Relaxed crystal structures

BiSbS3 (R3m), relaxed in r2SCAN+rVV10:
{"group": "R3m", "cell": {"a": 3.954, "c": 27.995}, "sites": [["Bi", "3a", 0, 0, 0.3999], ["Sb", "3a", 0, 0, 0.6019], ["S", "3a", 0, 0, -0.0008], ["S", "3a", 0, 0, 0.7859], ["S", "3a", 0, 0, 0.2191]]}

Bi2S3 (C2/m), relaxed in r2SCAN+rVV10:
{"group": "C2/m", "cell": {"a": 11.475, "b": 4.011, "c": 11.648, "beta": 107.88}, "sites": [["Bi", "4i", 0.7617, 0, 0.6603], ["Bi", "4i", 0.1005, 0, 0.8974], ["S", "4i", 0.3231, 0, 0.8994], ["S", "4i", 0.5472, 0, 0.733], ["S", "4i", 0.1423, 0, 0.5344]]}

Bi2S3 (P21/c), relaxed in r2SCAN+rVV10:
{"group": "P2_1/n", "cell": {"a": 13.279, "b": 9.711, "c": 3.966, "beta": 90.67}, "sites": [["Bi", "4e", 0.259, 0.1536, 0.9529], ["Bi", "4e", 0.4863, 0.3167, 0.4703], ["S", "4e", 0.3932, 0.0875, 0.4861], ["S", "4e", 0.342, 0.3983, -0.0104], ["S", "4e", 0.118, 0.2797, 0.5015]]}

Bi2S3 (Pnma), relaxed in r2SCAN:
{"group": "Pnma", "cell": {"a": 11.655, "b": 4.001, "c": 11.179}, "sites": [["Bi", "4c", 0.0194, 0.25, 0.1735], ["Bi", "4c", 0.3445, 0.25, 0.967], ["S", "4c", 0.0476, 0.25, 0.6282], ["S", "4c", 0.2102, 0.25, 0.309], ["S", "4c", 0.3786, 0.25, 0.5564]]}
